Relaxed structures: Fm-3m CaO(100) on I4/mmm La2O2Te(101)

10 cells of CaO(100) on 4 of La2O2Te(101), with [001] along [13-1]; the film is strained by +2.8% and −4.5% in the plane and +0.7% along its normal. The learned potential PET-MAD placed the film on the substrate, for up to three pairs of terminations. DFT then relaxed up to 6 Å on each side of the interface, with the rest of the substrate held and the rest of the film rigid, and the same atoms of each slab alone.

The interface (80 Ca, 40 La, 120 O and 20 Te atoms), relaxed in r2SCAN+rVV10:
260
Lattice="-6.1695 6.8511 0 -10.2825 -6.8511 0 0 0 50.4" pbc="T T F"
La -10.283 -6.447 6.596
La -12.339 0.404 6.596
La -8.226 0.404 6.596
La -4.113 0.404 6.596
O -8.226 -5.447 6.733
O -10.283 1.404 6.733
O -6.17 1.404 6.733
O -2.057 1.404 6.733
Te -14.395 -2.043 7.656
Te -10.282 -2.043 7.656
Te -6.169 -2.043 7.656
Te -8.225 4.809 7.656
O -10.282 -5.718 8.696
O -12.339 1.133 8.696
O -8.226 1.133 8.696
O -4.113 1.133 8.696
La -12.339 -4.548 8.947
La -8.226 -4.548 8.947
La -10.282 2.303 8.947
La -6.169 2.303 8.947
La -12.339 -0.612 10.331
La -8.226 -0.612 10.331
La -4.113 -0.612 10.331
La -6.17 6.239 10.331
O -14.396 0.578 10.632
O -10.283 0.578 10.632
O -6.17 0.578 10.632
O -2.057 0.578 10.632
Te -10.282 -3.147 11.605
Te -6.169 -3.147 11.605
Te -8.226 3.704 11.605
Te -4.113 3.704 11.605
O -12.339 -0.03 12.585
O -8.226 -0.03 12.585
O -4.113 -0.03 12.585
O -6.169 6.821 12.585
La -14.396 1.11 12.944
La -10.282 1.11 12.944
La -6.169 1.11 12.944
La -2.057 1.11 12.944
La -12.339 -1.788 14.188
La -8.226 -1.788 14.188
La -4.113 -1.788 14.188
La -6.169 5.063 14.188
O -14.396 -0.648 14.547
O -10.282 -0.648 14.547
O -6.169 -0.648 14.547
O -2.057 -0.648 14.547
Te -10.282 -4.382 15.528
Te -12.339 2.469 15.528
Te -8.226 2.469 15.528
Te -4.113 2.469 15.528
O -12.339 -1.265 16.509
O -8.226 -1.265 16.509
O -4.113 -1.265 16.509
O -6.169 5.586 16.509
La -14.396 -0.125 16.868
La -10.282 -0.125 16.868
La -6.169 -0.125 16.868
La -2.057 -0.125 16.868
La -12.339 -3.023 18.112
La -8.226 -3.023 18.112
La -10.282 3.829 18.112
La -6.169 3.829 18.112
O -14.396 -1.882 18.471
O -10.282 -1.882 18.471
O -6.169 -1.882 18.471
O -8.226 4.969 18.471
Te -10.282 -5.617 19.451
Te -12.339 1.235 19.451
Te -8.226 1.235 19.451
Te -4.113 1.235 19.451
O -12.34 -2.472 20.444
O -8.223 -2.469 20.414
O -4.117 -2.461 20.408
O -6.168 4.386 20.435
La -14.393 -1.305 20.746
La -10.278 -1.304 20.726
La -6.171 -1.283 20.704
La -2.06 -1.283 20.711
La -8.202 -4.199 22.138
La -10.302 2.655 22.118
La -12.317 -4.155 22.216
La -6.197 2.7 22.188
O -6.162 -3.055 22.281
O -10.232 -3.037 22.344
O -8.273 3.813 22.306
O -4.125 3.847 22.419
Te -8.227 0.236 23.435
Te -4.118 0.266 23.433
Te -10.265 -6.665 23.454
Te -12.346 0.169 23.484
O -12.27 -3.31 24.412
O -8.156 -3.305 24.423
La -6.155 -2.103 24.393
O -10.329 3.566 24.424
O -6.269 3.558 24.426
La -8.305 4.736 24.416
La -14.416 -2.213 24.543
La -10.201 -2.162 24.468
Ca -7.884 -3.694 26.841
O -6.016 -1.884 26.807
Ca -10.586 3.158 26.834
O -8.736 4.96 26.829
O -9.45 -1.896 26.858
Ca -4.18 -0.117 26.942
Ca -7.183 3.146 26.946
Ca -11.227 -3.713 27.029
Ca -10.887 -0.064 27.03
Ca -7.561 -0.087 26.951
Ca -0.833 -0.103 26.981
O -5.428 4.976 26.978
O -12.663 -1.879 27.064
Ca -14.069 -0.062 27.078
O -12.386 1.609 27.136
O -9.054 1.551 27.126
O -9.531 -5.281 27.152
O -5.747 1.478 27.18
O -2.505 1.468 27.198
Ca -4.04 3.122 27.235
Ca -9.304 -1.889 29.348
Ca -6.001 -1.909 29.328
Ca -8.856 4.937 29.344
Ca -9.486 -5.279 29.431
O -11.063 -3.594 29.402
O -7.76 -3.559 29.383
Ca -12.571 -1.86 29.413
O -10.836 -0.161 29.378
O -7.554 -0.206 29.353
O -4.24 -0.227 29.374
O -0.937 -0.204 29.391
O -14.114 -0.149 29.415
Ca -5.805 1.479 29.448
Ca -12.365 1.603 29.413
Ca -9.076 1.557 29.399
O -10.6 3.285 29.37
O -7.291 3.257 29.367
Ca -5.569 4.973 29.401
Ca -2.488 1.479 29.469
O -4.039 3.226 29.455
O -9.489 -5.314 31.8
Ca -11.031 -3.601 31.8
Ca -7.741 -3.601 31.8
O -12.574 -1.888 31.8
O -9.283 -1.888 31.8
O -5.993 -1.888 31.8
Ca -14.116 -0.176 31.8
Ca -10.826 -0.176 31.8
Ca -7.535 -0.176 31.8
Ca -4.245 -0.176 31.8
Ca -0.954 -0.176 31.8
O -12.368 1.537 31.8
O -9.078 1.537 31.8
O -5.787 1.537 31.8
O -2.497 1.537 31.8
Ca -10.62 3.25 31.8
Ca -7.33 3.25 31.8
Ca -4.039 3.25 31.8
O -8.872 4.963 31.8
O -5.581 4.963 31.8
Ca -9.489 -5.314 34.214
O -11.031 -3.601 34.214
O -7.741 -3.601 34.214
Ca -12.574 -1.888 34.214
Ca -9.283 -1.888 34.214
Ca -5.993 -1.888 34.214
O -14.116 -0.176 34.214
O -10.826 -0.176 34.214
O -7.535 -0.176 34.214
O -4.245 -0.176 34.214
O -0.954 -0.176 34.214
Ca -12.368 1.537 34.214
Ca -9.078 1.537 34.214
Ca -5.787 1.537 34.214
Ca -2.497 1.537 34.214
O -10.62 3.25 34.214
O -7.33 3.25 34.214
O -4.039 3.25 34.214
Ca -8.872 4.963 34.214
Ca -5.581 4.963 34.214
O -9.489 -5.314 36.627
Ca -11.031 -3.601 36.627
Ca -7.741 -3.601 36.627
O -12.574 -1.888 36.627
O -9.283 -1.888 36.627
O -5.993 -1.888 36.627
Ca -14.116 -0.176 36.627
Ca -10.826 -0.176 36.627
Ca -7.535 -0.176 36.627
Ca -4.245 -0.176 36.627
Ca -0.954 -0.176 36.627
O -12.368 1.537 36.627
O -9.078 1.537 36.627
O -5.787 1.537 36.627
O -2.497 1.537 36.627
Ca -10.62 3.25 36.627
Ca -7.33 3.25 36.627
Ca -4.039 3.25 36.627
O -8.872 4.963 36.627
O -5.581 4.963 36.627
Ca -9.489 -5.314 39.041
O -11.031 -3.601 39.041
O -7.741 -3.601 39.041
Ca -12.574 -1.888 39.041
Ca -9.283 -1.888 39.041
Ca -5.993 -1.888 39.041
O -14.116 -0.176 39.041
O -10.826 -0.176 39.041
O -7.535 -0.176 39.041
O -4.245 -0.176 39.041
O -0.954 -0.176 39.041
Ca -12.368 1.537 39.041
Ca -9.078 1.537 39.041
Ca -5.787 1.537 39.041
Ca -2.497 1.537 39.041
O -10.62 3.25 39.041
O -7.33 3.25 39.041
O -4.039 3.25 39.041
Ca -8.872 4.963 39.041
Ca -5.581 4.963 39.041
O -9.49 -5.316 41.43
Ca -11.029 -3.601 41.442
Ca -7.738 -3.601 41.442
O -12.575 -1.89 41.43
O -9.285 -1.89 41.43
O -5.994 -1.89 41.43
Ca -14.113 -0.175 41.442
Ca -10.823 -0.175 41.442
Ca -7.533 -0.175 41.442
Ca -4.242 -0.175 41.442
Ca -0.952 -0.175 41.442
O -12.37 1.535 41.43
O -9.079 1.535 41.43
O -5.789 1.535 41.43
O -2.498 1.535 41.43
Ca -10.617 3.25 41.442
Ca -7.327 3.25 41.442
Ca -4.037 3.25 41.442
O -8.873 4.961 41.43
O -5.583 4.961 41.43
Ca -9.487 -5.317 43.822
O -11.032 -3.605 43.786
O -7.742 -3.605 43.786
Ca -12.572 -1.892 43.822
Ca -9.282 -1.892 43.822
Ca -5.991 -1.892 43.822
O -14.117 -0.18 43.786
O -10.827 -0.18 43.786
O -7.536 -0.18 43.786
O -4.246 -0.18 43.786
O -0.955 -0.18 43.786
Ca -12.366 1.534 43.822
Ca -9.076 1.534 43.822
Ca -5.786 1.534 43.822
Ca -2.495 1.534 43.822
O -10.621 3.246 43.786
O -7.331 3.246 43.786
O -4.04 3.246 43.786
Ca -8.87 4.959 43.822
Ca -5.58 4.959 43.822

The strained slab of Fm-3m CaO(100) alone (80 Ca and 80 O atoms), relaxed in r2SCAN+rVV10:
160
Lattice="-6.1695 6.8511 0 -10.2825 -6.8511 0 0 0 30.24" pbc="T T F"
Ca -11.032 -3.588 6.728
Ca -7.741 -3.588 6.728
Ca -14.117 -0.163 6.728
Ca -10.826 -0.163 6.728
Ca -7.536 -0.163 6.728
Ca -4.245 -0.163 6.728
Ca -0.955 -0.163 6.728
Ca -10.62 3.263 6.728
Ca -7.33 3.263 6.728
Ca -4.04 3.263 6.728
O -9.49 -5.302 6.752
O -12.575 -1.876 6.752
O -9.284 -1.876 6.752
O -5.994 -1.876 6.752
O -12.369 1.55 6.752
O -9.079 1.55 6.752
O -5.788 1.55 6.752
O -2.498 1.549 6.752
O -8.873 4.975 6.752
O -5.583 4.975 6.752
Ca -9.49 -5.301 9.102
O -11.032 -3.588 9.092
O -7.742 -3.588 9.092
Ca -12.575 -1.875 9.102
Ca -9.284 -1.875 9.102
Ca -5.994 -1.875 9.102
O -14.117 -0.162 9.092
O -10.826 -0.162 9.092
O -7.536 -0.162 9.092
O -4.246 -0.162 9.092
O -0.955 -0.162 9.092
Ca -12.369 1.55 9.102
Ca -9.078 1.55 9.102
Ca -5.788 1.55 9.102
Ca -2.498 1.55 9.102
O -10.621 3.263 9.092
O -7.33 3.263 9.092
O -4.04 3.263 9.092
Ca -8.873 4.976 9.102
Ca -5.582 4.976 9.102
O -9.49 -5.3 11.5
Ca -11.032 -3.587 11.5
Ca -7.742 -3.587 11.5
O -12.574 -1.874 11.5
O -9.284 -1.874 11.5
O -5.994 -1.874 11.5
Ca -14.117 -0.162 11.5
Ca -10.826 -0.162 11.5
Ca -7.536 -0.162 11.5
Ca -4.246 -0.162 11.5
Ca -0.955 -0.162 11.5
O -12.369 1.551 11.5
O -9.079 1.551 11.5
O -5.788 1.551 11.5
O -2.498 1.551 11.5
Ca -10.621 3.264 11.5
Ca -7.33 3.264 11.5
Ca -4.04 3.264 11.5
O -8.873 4.977 11.5
O -5.582 4.977 11.5
Ca -9.49 -5.3 13.914
O -11.032 -3.587 13.914
O -7.742 -3.587 13.914
Ca -12.574 -1.874 13.914
Ca -9.284 -1.874 13.914
Ca -5.994 -1.874 13.914
O -14.117 -0.162 13.914
O -10.826 -0.162 13.914
O -7.536 -0.162 13.914
O -4.246 -0.162 13.914
O -0.955 -0.162 13.914
Ca -12.369 1.551 13.914
Ca -9.079 1.551 13.914
Ca -5.788 1.551 13.914
Ca -2.498 1.551 13.914
O -10.621 3.264 13.914
O -7.33 3.264 13.914
O -4.04 3.264 13.914
Ca -8.873 4.977 13.914
Ca -5.582 4.977 13.914
O -9.49 -5.3 16.328
Ca -11.032 -3.587 16.328
Ca -7.742 -3.587 16.328
O -12.574 -1.874 16.328
O -9.284 -1.874 16.328
O -5.994 -1.874 16.328
Ca -14.117 -0.162 16.328
Ca -10.826 -0.162 16.328
Ca -7.536 -0.162 16.328
Ca -4.246 -0.162 16.328
Ca -0.955 -0.162 16.328
O -12.369 1.551 16.328
O -9.079 1.551 16.328
O -5.788 1.551 16.328
O -2.498 1.551 16.328
Ca -10.621 3.264 16.328
Ca -7.33 3.264 16.328
Ca -4.04 3.264 16.328
O -8.873 4.977 16.328
O -5.582 4.977 16.328
Ca -9.49 -5.3 18.741
O -11.032 -3.587 18.741
O -7.742 -3.587 18.741
Ca -12.574 -1.874 18.741
Ca -9.284 -1.874 18.741
Ca -5.994 -1.874 18.741
O -14.117 -0.162 18.741
O -10.826 -0.162 18.741
O -7.536 -0.162 18.741
O -4.246 -0.162 18.741
O -0.955 -0.162 18.741
Ca -12.369 1.551 18.741
Ca -9.079 1.551 18.741
Ca -5.788 1.551 18.741
Ca -2.498 1.551 18.741
O -10.621 3.264 18.741
O -7.33 3.264 18.741
O -4.04 3.264 18.741
Ca -8.873 4.977 18.741
Ca -5.582 4.977 18.741
O -9.491 -5.302 21.131
Ca -11.03 -3.587 21.142
Ca -7.739 -3.587 21.142
O -12.576 -1.876 21.131
O -9.286 -1.876 21.131
O -5.995 -1.876 21.131
Ca -14.114 -0.161 21.142
Ca -10.824 -0.161 21.142
Ca -7.534 -0.161 21.142
Ca -4.243 -0.161 21.142
Ca -0.953 -0.161 21.142
O -12.37 1.549 21.131
O -9.08 1.549 21.131
O -5.79 1.549 21.131
O -2.499 1.549 21.131
Ca -10.618 3.264 21.142
Ca -7.328 3.264 21.142
Ca -4.037 3.264 21.142
O -8.874 4.975 21.131
O -5.584 4.975 21.131
Ca -9.488 -5.303 23.523
O -11.033 -3.591 23.486
O -7.743 -3.591 23.486
Ca -12.573 -1.878 23.523
Ca -9.283 -1.878 23.523
Ca -5.992 -1.878 23.523
O -14.118 -0.166 23.486
O -10.828 -0.166 23.486
O -7.537 -0.166 23.486
O -4.247 -0.166 23.486
O -0.956 -0.166 23.486
Ca -12.367 1.548 23.523
Ca -9.077 1.548 23.523
Ca -5.787 1.548 23.523
Ca -2.496 1.548 23.523
O -10.622 3.26 23.486
O -7.331 3.26 23.486
O -4.041 3.26 23.486
Ca -8.871 4.973 23.523
Ca -5.581 4.973 23.523
